Relaxed point defects in Ag2SnSe2S (Cmc21)

Each is one defect in a periodic cell, named by the atoms that it adds and removes. Nearby atoms may have rearranged, and its site needn't be the most stable one. Unless it was free, the lattice is the bulk crystal's, which may come from another functional.

Se in place of one Ag atom (Ag15S8Se17Sn8, charge +1), relaxed in r2SCAN+rVV10:
48
Lattice="0 -7.3245 6.8262 0 -7.3245 -6.8262 12.4929 0 0" pbc="T T T"
S 6.284 -6.26 -4.459
Se 8.356 -9.695 -4.259
Se 10.337 -6.01 -4.314
Se 4.14 -9.735 -4.207
Se 2.224 -6.058 -4.046
Sn 12.426 -4.851 -3.644
Ag 1.795 -8.667 -3.483
Sn 6.252 -8.579 -3.539
Ag 10.579 -8.442 -3.39
Ag 8.075 -4.809 -3.385
Ag 4.631 -4.746 -3.359
S 0.074 -12.039 -1.057
S 12.435 -4.749 -1.119
S 6.212 -8.426 -1.023
Se 8.387 -12.236 -0.875
Se 2.03 -8.564 -0.902
Se 10.329 -1.227 -0.871
Se 10.309 -8.566 -0.809
Se 4.102 -5.013 -0.826
Se 8.325 -4.915 -0.803
Se 2.171 -1.633 -0.772
Se 4.155 -12.163 -0.736
Sn 12.421 -9.739 -0.214
Sn 12.365 -2.457 -0.16
Sn 6.321 -13.385 -0.123
Ag 10.7 -13.388 -0.069
Sn 6.236 -6.104 -0.136
Ag 8.064 -9.793 0.019
Ag 1.754 -6.124 -0.022
Ag 10.624 -6.098 -0.006
Ag 8.033 -2.408 -0.021
Ag 4.26 -9.6 0.072
Ag 4.659 -2.643 0.084
Se 2.643 -13.893 0.449
S 0.089 -9.874 2.311
S 12.364 -2.568 2.347
S 6.177 -6.218 2.384
Se 8.368 -9.664 2.597
Se 10.338 -6.052 2.58
Se 2.02 -6.008 2.556
Se 4.093 -9.658 2.66
Sn 6.248 -8.535 3.25
Sn 12.408 -4.867 3.303
Ag 10.729 -8.526 3.369
Ag 4.25 -4.885 3.448
Ag 8.067 -4.854 3.363
Ag 1.822 -8.396 3.552
S 6.18 -8.34 5.768

Ag in place of one S atom (Ag17S7Se16Sn8, charge +1), loosely relaxed in r2SCAN+rVV10:
48
Lattice="0 -7.3245 6.8262 0 -7.3245 -6.8262 12.4929 0 0" pbc="T T T"
Se 2.081 -6.004 -4.466
S 0.013 -9.742 -4.376
S 6.222 -6.206 -4.438
Se 8.336 -9.687 -4.271
Se 10.39 -6.017 -4.328
Se 4.159 -9.696 -4.25
Sn 6.249 -8.524 -3.558
Ag 1.971 -8.386 -3.53
Ag 10.54 -8.438 -3.496
Ag 4.27 -4.856 -3.499
Ag 8.149 -4.838 -3.525
Sn 0.025 -5.005 -3.397
S 12.482 -12.048 -1.073
S 6.255 -8.376 -1.039
Se 2.093 -8.683 -0.939
Se 10.435 -8.632 -0.9
Se 4.126 -4.905 -0.871
Se 8.348 -4.877 -0.895
Se 4.189 -12.189 -0.848
Se 8.347 -12.218 -0.785
Se 2.06 -1.314 -0.787
Ag 0.023 -5.27 -0.652
Se 10.467 -1.27 -0.745
Ag 1.933 -13.44 -0.244
Sn 6.247 -6.049 -0.178
Sn 6.25 -13.409 -0.128
Ag 10.624 -13.411 -0.072
Sn 0.012 -9.784 -0.059
Sn 0.005 -2.61 -0.082
Ag 8.167 -2.394 -0.051
Ag 4.387 -9.715 0.043
Ag 8.141 -9.709 0.009
Ag 4.353 -2.421 -0.034
Ag 2.36 -6.491 0.276
Ag 10.115 -6.416 0.269
S 6.272 -6.234 2.33
S 12.45 -9.982 2.395
Se 4.095 -9.646 2.63
Se 8.393 -9.637 2.606
Se 2.104 -5.992 2.747
Se 10.363 -5.977 2.756
Sn 12.486 -4.744 3.249
Sn 6.246 -8.55 3.26
Ag 4.478 -4.823 3.386
Ag 1.726 -8.543 3.457
Ag 10.711 -8.499 3.491
Ag 8.012 -4.788 3.471
S 6.246 -8.384 5.784

Ag in place of one S atom (Ag17S7Se16Sn8, charge -1), loosely relaxed in r2SCAN+rVV10:
48
Lattice="0 -7.3245 6.8262 0 -7.3245 -6.8262 12.4929 0 0" pbc="T T T"
Se 2.04 -5.831 -4.743
Se 10.483 -5.801 -4.616
S 6.228 -6.11 -4.36
S 12.47 -9.672 -4.317
Se 4.2 -9.648 -4.266
Se 8.349 -9.592 -4.257
Ag 2.054 -8.181 -3.77
Ag 10.493 -8.133 -3.588
Sn 6.258 -8.435 -3.538
Ag 8.339 -4.833 -3.49
Ag 4.084 -4.883 -3.415
Sn 0.066 -4.99 -3.348
Se 1.963 -8.487 -1.067
S 12.452 -12.014 -0.989
S 6.259 -8.453 -1.013
Se 1.89 -1.783 -0.974
Se 10.49 -8.426 -0.933
Se 10.55 -1.747 -0.941
Se 4.072 -4.998 -0.78
Se 8.304 -4.88 -0.848
Se 8.429 -12.349 -0.718
Se 4.083 -12.233 -0.725
Ag 0.11 -5.865 -0.698
Ag 1.739 -13.917 -0.501
Ag 10.818 -13.942 -0.303
Sn 6.23 -6.1 -0.197
Sn 6.228 -13.341 -0.071
Sn 12.48 -9.725 -0.053
Ag 4.274 -2.393 -0.075
Ag 8.146 -2.281 -0.054
Ag 8.299 -9.784 -0.033
Ag 4.171 -9.643 0.047
Sn 12.456 -3.204 0.028
Ag 10.069 -6.346 0.466
Ag 2.445 -6.681 0.631
S 6.29 -6.207 2.327
S 0.057 -9.881 2.367
Se 8.404 -9.589 2.605
Se 4.081 -9.606 2.672
Se 10.297 -5.829 2.936
Se 2.215 -5.693 2.953
Sn 6.249 -8.524 3.264
Ag 10.843 -8.337 3.35
Ag 1.676 -8.199 3.316
Sn 12.455 -4.605 3.362
Ag 4.75 -4.687 3.603
Ag 7.865 -4.641 3.586
S 6.193 -8.33 5.807

Ag in place of one S atom (Ag17S7Se16Sn8, charge -3), relaxed in r2SCAN+rVV10:
48
Lattice="0 -7.3245 6.8262 0 -7.3245 -6.8262 12.4929 0 0" pbc="T T T"
Se 10.497 -6.167 -4.499
S 6.308 -6.317 -4.407
Se 2.007 -6.1 -4.439
S 0.062 -9.85 -4.249
Se 4.172 -9.815 -4.233
Se 8.379 -9.787 -4.233
Ag 4.276 -5.044 -3.558
Sn 6.267 -8.661 -3.481
Ag 8.347 -4.956 -3.529
Ag 2.008 -8.467 -3.373
Ag 10.582 -8.499 -3.361
Sn 12.484 -5.04 -3.245
Ag 10.369 -3.604 -2.029
S 6.194 -8.362 -1.057
S 0.087 -11.948 -1.014
Se 3.739 -4.924 -1.025
Se 8.561 -5.109 -0.867
Se 2.041 -1.545 -0.881
Se 8.311 -12.164 -0.757
S 6.342 -1.18 -0.845
Se 2.078 -8.325 -0.733
Se 10.477 -8.29 -0.743
Se 4.062 -12.347 -0.605
Se 10.747 -1.371 -0.613
Ag 10.631 -13.384 -0.259
Ag 1.665 -13.771 -0.152
Sn 6.255 -13.45 -0.088
Sn 0.023 -9.607 -0.103
Ag 1.437 -5.715 -0.093
Ag 11.104 -5.67 -0.134
Ag 8.352 -2.577 -0.067
Ag 4.308 -9.719 -0.025
Ag 8.187 -9.53 -0.013
Sn 6.019 -5.814 -0.022
Sn 0.184 -3.133 0.019
Ag 4.364 -2.586 -0.049
S 12.451 -10.02 2.297
Se 10.473 -6.013 2.549
Se 4.178 -9.769 2.621
Se 8.39 -9.662 2.625
Se 2.058 -6.076 2.576
S 6.179 -6.333 2.698
Sn 0.04 -4.819 3.35
Ag 1.768 -8.594 3.367
Sn 6.246 -8.612 3.436
Ag 8.148 -4.951 3.421
Ag 10.839 -8.409 3.553
Ag 4.28 -4.932 3.61

Ag in place of one Se atom (Ag17S8Se15Sn8, charge +1), relaxed in r2SCAN+rVV10:
48
Lattice="0 -7.3245 6.8262 0 -7.3245 -6.8262 12.4929 0 0" pbc="T T T"
S 6.279 -6.258 -4.476
S 12.377 -9.871 -4.399
Se 4.184 -9.667 -4.371
Se 8.385 -9.725 -4.219
Se 10.462 -5.885 -4.149
Sn 6.289 -8.569 -3.569
Sn 0.323 -5.141 -3.616
Ag 10.56 -8.355 -3.414
Ag 8.077 -4.807 -3.431
Ag 1.925 -9.015 -3.274
Ag 4.829 -4.652 -3.267
Ag 2.502 -6.332 -2.532
S 6.257 -8.419 -1.055
S 12.246 -4.66 -1.065
S 12.398 -12.012 -1.017
Se 8.34 -12.274 -0.841
Se 10.37 -8.578 -0.805
Se 2.133 -8.519 -0.754
Se 4.045 -5.028 -0.783
Se 8.302 -4.919 -0.835
Se 10.345 -1.193 -0.831
Ag 1.84 -13.51 -0.654
Se 4.098 -12.18 -0.743
Se 2.099 -1.379 -0.706
Sn 6.222 -13.378 -0.168
Sn 12.467 -9.704 -0.091
Sn 6.24 -6.122 -0.146
Ag 4.484 -2.5 -0.147
Sn 12.391 -2.416 -0.105
Ag 8.113 -9.814 -0.008
Ag 8.11 -2.43 0.016
Ag 10.606 -13.433 0.123
Ag 4.446 -9.712 0.103
Ag 10.547 -6.129 0.103
Ag 1.414 -6.028 0.159
S 0.136 -10.028 2.359
S 6.165 -6.21 2.36
Se 8.384 -9.656 2.58
Se 4.092 -9.655 2.674
Se 10.343 -6.159 2.694
Se 2.064 -5.99 2.655
Sn 6.262 -8.53 3.239
Sn 12.39 -4.879 3.287
Ag 10.801 -8.688 3.42
Ag 8.07 -4.887 3.39
Ag 1.73 -8.463 3.529
Ag 4.375 -4.759 3.474
S 6.273 -8.359 5.752

Ag in place of one Se atom (Ag17S8Se15Sn8, charge -1), loosely relaxed in r2SCAN+rVV10:
48
Lattice="0 -7.3245 6.8262 0 -7.3245 -6.8262 12.4929 0 0" pbc="T T T"
Ag 2.411 -6.493 -5.489
S 6.355 -6.324 -4.484
Se 4.241 -9.848 -4.338
Se 8.423 -9.803 -4.206
Sn 0.306 -4.991 -4.176
Se 10.393 -5.856 -4.074
Ag 1.935 -8.82 -3.616
Sn 6.312 -8.663 -3.563
Ag 10.657 -8.37 -3.527
Ag 4.67 -4.783 -3.477
Ag 8.031 -4.715 -3.412
Ag 2.281 -6.184 -2.705
S 0.01 -4.488 -1.353
Se 8.281 -12.238 -1.036
Se 2.093 -8.523 -0.952
S 6.2 -8.485 -1.027
S 6.209 -1.14 -1.039
Se 10.497 -8.74 -0.886
Se 4.02 -5.043 -0.899
Se 10.355 -1.149 -0.921
Se 8.287 -4.998 -0.82
Se 2.036 -0.982 -0.612
Se 4.002 -12.429 -0.524
Ag 10.82 -6.124 -0.372
Sn 6.272 -13.451 -0.181
Ag 4.129 -2.497 -0.211
Sn 12.44 -2.364 -0.175
Sn 6.177 -6.154 -0.144
S 0.33 -12.243 0.025
Sn 0.091 -9.814 0.002
Ag 4.248 -9.83 -0.028
Ag 8.205 -9.784 -0.016
Ag 1.327 -6.07 0.038
Ag 8.225 -2.453 -0.021
Ag 10.413 -13.366 0.08
Se 10.485 -6.074 2.232
S 12.379 -2.54 2.258
S 6.009 -6.226 2.387
S 0.22 -9.786 2.484
Se 1.831 -5.839 2.534
Se 4.035 -9.683 2.634
Se 8.354 -9.594 2.577
Ag 8.259 -5.159 3.118
Sn 6.192 -8.552 3.253
Ag 10.799 -8.373 3.347
Ag 1.868 -8.164 3.609
Ag 3.987 -4.954 3.655
Sn 12.21 -4.743 3.672

Ag in place of one Sn atom (Ag17S8Se16Sn7, charge -3), loosely relaxed in r2SCAN+rVV10:
48
Lattice="0 -7.3245 6.8262 0 -7.3245 -6.8262 12.4929 0 0" pbc="T T T"
S 0.001 -9.862 -4.388
S 6.192 -6.265 -4.45
Se 8.369 -9.705 -4.252
Se 2.177 -6.047 -4.313
Se 4.144 -9.724 -4.211
Se 10.377 -5.998 -4.249
Sn 6.257 -8.577 -3.576
Ag 1.849 -8.405 -3.463
Ag 10.667 -8.386 -3.47
Ag 8.171 -4.973 -3.498
Ag 0.065 -4.89 -3.444
Ag 4.272 -4.899 -3.409
S 12.443 -12.002 -1.014
S 6.242 -8.41 -1.046
S 6.257 -1.103 -1.017
Se 2.101 -8.608 -0.866
Se 10.371 -8.59 -0.869
Se 8.381 -4.995 -0.873
S 0.023 -4.769 -0.948
Se 2.067 -1.292 -0.861
Se 10.442 -1.306 -0.857
Se 4.125 -12.307 -0.791
Se 8.351 -12.278 -0.811
Se 4.111 -4.966 -0.793
Sn 6.251 -6.062 -0.169
Sn 6.247 -13.429 -0.128
Sn 0.014 -2.543 -0.1
Ag 1.743 -13.464 0.009
Ag 4.351 -9.797 0.011
Ag 8.138 -9.773 0.04
Sn 12.475 -9.677 -0.03
Ag 4.325 -2.455 -0.004
Ag 8.183 -2.496 -0.041
Ag 10.658 -13.502 0.058
Ag 1.797 -6.168 0.096
Ag 10.709 -6.148 0.055
S 12.465 -9.901 2.34
S 6.251 -6.265 2.351
Se 4.116 -9.714 2.625
Se 8.35 -9.742 2.647
Se 2.125 -5.989 2.686
Se 10.353 -5.986 2.65
Sn 6.238 -8.586 3.271
Ag 10.685 -8.504 3.348
Sn 12.481 -4.838 3.326
Ag 1.765 -8.524 3.354
Ag 8.032 -4.831 3.437
Ag 4.466 -4.847 3.457

Ag in place of one Sn atom (Ag17S8Se16Sn7, charge -2, atomic moments summing to 0.7 μB), relaxed in r2SCAN+rVV10:
48
Lattice="0 -7.3245 6.8262 0 -7.3245 -6.8262 12.4929 0 0" pbc="T T T"
S 12.484 -9.862 -4.386
S 6.246 -6.219 -4.42
Se 2.002 -6.063 -4.318
Se 10.547 -6.034 -4.273
Se 4.157 -9.724 -4.243
Se 8.333 -9.714 -4.245
Sn 6.241 -8.551 -3.552
Ag 1.891 -8.457 -3.481
Ag 10.586 -8.442 -3.476
Ag 4.197 -4.996 -3.473
Ag 8.305 -5.024 -3.498
Ag 0.059 -4.74 -3.34
S 12.481 -11.996 -1.038
S 6.234 -8.426 -1.03
Se 2.108 -8.603 -0.874
Se 10.366 -8.601 -0.864
Se 8.357 -4.984 -0.861
S 12.467 -4.762 -0.874
Se 2.062 -1.307 -0.864
Se 4.127 -12.295 -0.79
Se 8.359 -12.284 -0.776
Se 4.11 -4.973 -0.836
Se 10.42 -1.292 -0.842
Sn 6.236 -6.082 -0.165
Sn 6.242 -13.426 -0.125
Sn 12.484 -9.675 -0.055
Sn 12.487 -2.511 -0.083
Ag 1.777 -13.47 -0.026
Ag 10.688 -13.468 0.014
Ag 4.335 -9.793 0.031
Ag 8.137 -9.772 0.044
Ag 4.327 -2.472 -0.037
Ag 8.165 -2.487 -0.036
Ag 1.819 -6.164 0.057
Ag 10.633 -6.168 0.072
S 12.483 -9.826 2.332
S 6.256 -6.295 2.355
Se 8.37 -9.754 2.647
Se 4.116 -9.746 2.641
Se 2.145 -5.96 2.649
Se 10.345 -5.968 2.667
Sn 6.245 -8.622 3.269
Sn -0.001 -4.847 3.302
Ag 1.807 -8.477 3.352
Ag 10.668 -8.479 3.367
Ag 4.487 -4.848 3.458
Ag 8.021 -4.84 3.472
S 6.248 -8.421 5.801

Sn in place of one S atom (Ag16S7Se16Sn9, charge -2), loosely relaxed in r2SCAN+rVV10:
48
Lattice="0 -7.3245 6.8262 0 -7.3245 -6.8262 12.4929 0 0" pbc="T T T"
Se 2.018 -6.002 -4.571
S 12.483 -9.751 -4.397
S 6.187 -6.158 -4.379
Se 4.187 -9.67 -4.307
Se 8.32 -9.666 -4.263
Se 10.376 -5.929 -4.329
Sn 6.246 -8.49 -3.505
Ag 10.578 -8.364 -3.473
Ag 1.954 -8.34 -3.505
Sn 0.02 -4.887 -3.449
Ag 4.134 -5.032 -3.268
Ag 8.111 -4.85 -3.327
S 12.328 -12.049 -1.101
S 6.255 -8.088 -1.087
Se 2.206 -9.041 -0.982
S 6.185 -1.158 -0.961
Se 10.277 -8.753 -0.886
Se 2.05 -1.124 -0.904
Se 8.27 -12.233 -0.796
Se 4.235 -12.125 -0.783
Se 3.235 -4.995 -0.812
Se 8.732 -4.951 -0.814
Se 10.492 -1.307 -0.824
Sn 0.563 -5.31 -0.693
Sn 6.22 -5.47 -0.382
Ag 1.856 -13.257 -0.329
Sn 12.435 -9.776 -0.167
Sn 0.097 -2.569 -0.164
Sn 6.217 -13.468 -0.082
Ag 10.544 -13.484 -0.079
Ag 4.147 -2.586 -0.134
Ag 8.19 -2.49 -0.076
Ag 7.831 -9.724 0.014
Ag 4.739 -9.657 0.14
Ag 10.714 -6.443 0.203
Ag 2.315 -7.176 0.733
S 6.213 -6.309 2.232
S 0.016 -9.881 2.3
Se 8.346 -9.686 2.588
Se 4.192 -9.79 2.687
Se 10.3 -5.962 2.719
Se 2.196 -5.783 2.872
Sn 12.427 -4.753 3.226
Sn 6.26 -8.497 3.309
Ag 1.883 -8.443 3.294
Ag 10.679 -8.51 3.397
Ag 7.852 -4.805 3.435
Ag 4.787 -4.712 3.496

Sn in place of one S atom (Ag16S7Se16Sn9, charge -1, atomic moments summing to 0.7 μB), loosely relaxed in r2SCAN+rVV10:
48
Lattice="0 -7.3245 6.8262 0 -7.3245 -6.8262 12.4929 0 0" pbc="T T T"
Se 2.034 -6.036 -4.588
S 12.47 -9.756 -4.38
S 6.201 -6.146 -4.372
Se 10.364 -5.974 -4.353
Se 4.188 -9.677 -4.295
Se 8.314 -9.665 -4.268
Sn 6.241 -8.481 -3.504
Ag 1.955 -8.362 -3.514
Ag 10.557 -8.387 -3.46
Sn 0.013 -4.93 -3.496
Ag 4.139 -5.033 -3.287
Ag 8.132 -4.845 -3.314
S 12.321 -12.059 -1.091
S 6.273 -8.087 -1.078
Se 2.189 -9.02 -0.982
S 6.183 -1.144 -0.952
Se 10.285 -8.71 -0.876
Se 2.008 -1.133 -0.885
Se 8.262 -12.227 -0.834
Se 4.242 -12.086 -0.778
Se 3.293 -4.982 -0.811
Se 8.726 -4.975 -0.804
Se 10.44 -1.306 -0.825
Sn 0.614 -5.279 -0.724
Ag 1.883 -13.251 -0.349
Sn 6.204 -5.508 -0.342
Sn 12.434 -9.78 -0.152
Ag 10.501 -13.482 -0.104
Sn 6.21 -13.449 -0.073
Ag 4.14 -2.555 -0.118
Sn 0.044 -2.546 -0.131
Ag 8.166 -2.52 -0.076
Ag 7.849 -9.743 0.007
Ag 4.724 -9.613 0.157
Ag 10.751 -6.414 0.177
Ag 2.332 -7.155 0.726
S 6.214 -6.318 2.242
S 0.015 -9.898 2.317
Se 8.356 -9.696 2.584
Se 4.188 -9.784 2.701
Se 10.313 -5.971 2.687
Se 2.206 -5.793 2.883
Sn 12.438 -4.763 3.236
Sn 6.266 -8.508 3.319
Ag 1.885 -8.439 3.301
Ag 10.668 -8.5 3.397
Ag 7.863 -4.804 3.395
Ag 4.804 -4.713 3.503

Sn in place of one Ag atom (Ag15S8Se16Sn9, charge +3), relaxed in r2SCAN+rVV10:
48
Lattice="0 -7.3245 6.8262 0 -7.3245 -6.8262 12.4929 0 0" pbc="T T T"
S 12.463 -9.903 -4.419
S 6.255 -6.272 -4.427
Se 8.379 -9.698 -4.263
Se 2.081 -5.945 -4.266
Se 4.121 -9.656 -4.206
Se 10.321 -6.052 -4.231
Sn 12.329 -4.785 -3.554
Sn 6.278 -8.594 -3.524
Ag 1.825 -8.481 -3.491
Ag 10.602 -8.511 -3.369
Ag 8.047 -4.835 -3.373
Ag 4.513 -4.859 -3.346
S 0.092 -4.698 -1.057
S 0.068 -12.14 -0.966
S 6.237 -8.427 -1.021
Se 8.306 -12.244 -0.871
Se 2.104 -8.628 -0.911
Se 4.193 -12.218 -0.84
Se 10.363 -8.65 -0.783
Se 4.088 -5.003 -0.809
Se 8.384 -4.995 -0.807
Se 10.309 -1.252 -0.837
Se 2.13 -1.278 -0.744
Sn 6.344 -13.539 -0.074
Sn 0.008 -9.676 -0.072
Sn 6.249 -6.103 -0.145
Sn 12.345 -2.422 -0.074
Sn 2.044 -13.438 -0.023
Ag 10.568 -13.433 0.002
Ag 8.065 -9.796 0.039
Ag 1.831 -6.215 0.037
Ag 10.711 -6.141 -0.021
Ag 8.042 -2.517 -0.016
Ag 4.341 -9.656 0.071
Ag 4.527 -2.61 0.071
S 0.053 -9.81 2.436
S 6.228 -6.266 2.366
Se 4.126 -9.749 2.641
Se 8.379 -9.713 2.604
Se 2.166 -6.013 2.604
Se 10.35 -6.015 2.585
Sn 6.26 -8.581 3.237
Sn 0.004 -4.953 3.192
Ag 4.434 -4.794 3.331
Ag 1.966 -8.454 3.44
Ag 10.615 -8.48 3.405
Ag 8.042 -4.835 3.37
S 6.198 -8.448 5.768

Sn in place of one Ag atom (Ag15S8Se16Sn9, charge +1), loosely relaxed in r2SCAN+rVV10:
48
Lattice="0 -7.3245 6.8262 0 -7.3245 -6.8262 12.4929 0 0" pbc="T T T"
S 6.235 -6.273 -4.423
Se 2.166 -5.981 -4.262
Se 4.128 -9.711 -4.16
Se 8.367 -9.704 -4.199
Se 10.368 -6.004 -4.239
Sn 12.479 -4.853 -3.612
Sn 6.254 -8.584 -3.498
Ag 1.803 -8.482 -3.494
Ag 10.617 -8.476 -3.389
Ag 4.516 -4.779 -3.36
Ag 8.054 -4.828 -3.421
S 12.164 -11.835 -1.103
S 12.49 -4.843 -1.091
S 6.205 -8.449 -0.989
Se 2.104 -8.627 -0.899
Se 10.44 -1.322 -0.865
Se 4.128 -12.324 -0.767
Se 8.38 -12.252 -0.781
Se 10.309 -8.435 -0.804
Se 4.167 -4.93 -0.784
Se 8.319 -4.931 -0.839
Se 2.308 -1.767 -0.789
Sn 1.795 -13.727 -0.183
Sn 12.416 -9.573 -0.154
Sn -0.001 -2.556 -0.17
Sn 6.305 -13.439 -0.096
Sn 6.249 -6.122 -0.126
Ag 10.648 -13.546 0.021
Ag 8.127 -9.759 0.003
Ag 1.918 -6.165 -0.045
Ag 8.129 -2.473 0.044
Ag 4.32 -9.791 0.062
Ag 10.596 -5.993 0.065
Ag 4.815 -2.564 0.182
S 12.435 -2.536 2.334
S 0.094 -9.852 2.36
S 6.217 -6.235 2.39
Se 4.118 -9.66 2.643
Se 8.39 -9.685 2.594
Se 2.025 -5.979 2.595
Se 10.308 -6.031 2.626
Sn 6.272 -8.556 3.246
Sn 12.392 -4.83 3.26
Ag 10.705 -8.516 3.363
Ag 4.337 -4.886 3.436
Ag 8.032 -4.85 3.469
Ag 1.88 -8.368 3.564
S 6.34 -8.38 5.766

Sn in place of one Ag atom (Ag15S8Se16Sn9, charge +2, atomic moments summing to 0.7 μB), loosely relaxed in r2SCAN+rVV10:
48
Lattice="0 -7.3245 6.8262 0 -7.3245 -6.8262 12.4929 0 0" pbc="T T T"
S 6.257 -6.268 -4.439
Se 4.12 -9.681 -4.188
Se 8.364 -9.708 -4.244
Se 2.137 -5.963 -4.225
Se 10.351 -6.038 -4.233
Sn 12.411 -4.829 -3.571
Sn 6.263 -8.583 -3.528
Ag 1.805 -8.485 -3.495
Ag 10.596 -8.502 -3.378
Ag 4.532 -4.814 -3.36
Ag 8.06 -4.843 -3.387
S 0.032 -4.768 -1.059
S 12.39 -11.982 -1.047
S 6.232 -8.426 -1.021
Se 2.093 -8.626 -0.9
Se 8.378 -12.254 -0.843
Se 4.219 -12.229 -0.797
Se 10.311 -8.563 -0.793
Se 4.12 -4.983 -0.806
Se 8.363 -4.959 -0.814
Se 2.203 -1.518 -0.769
Se 10.365 -1.272 -0.831
Sn 1.993 -13.535 -0.086
Sn 6.349 -13.48 -0.098
Sn 12.443 -9.632 -0.12
Sn 6.257 -6.108 -0.139
Sn 12.411 -2.482 -0.116
Ag 10.63 -13.467 0.015
Ag 8.061 -9.803 0.034
Ag 1.853 -6.194 0.016
Ag 10.663 -6.098 0.013
Ag 8.066 -2.488 -0.001
Ag 4.341 -9.687 0.065
Ag 4.607 -2.596 0.101
S 0.049 -9.843 2.394
S 6.222 -6.248 2.375
S 12.442 -2.56 2.379
Se 4.118 -9.703 2.639
Se 8.377 -9.705 2.604
Se 2.101 -5.998 2.614
Se 10.337 -6.037 2.595
Sn 6.26 -8.565 3.242
Sn 12.445 -4.897 3.23
Ag 10.649 -8.505 3.405
Ag 4.389 -4.836 3.397
Ag 8.051 -4.85 3.404
Ag 1.904 -8.433 3.48
S 6.241 -8.412 5.769
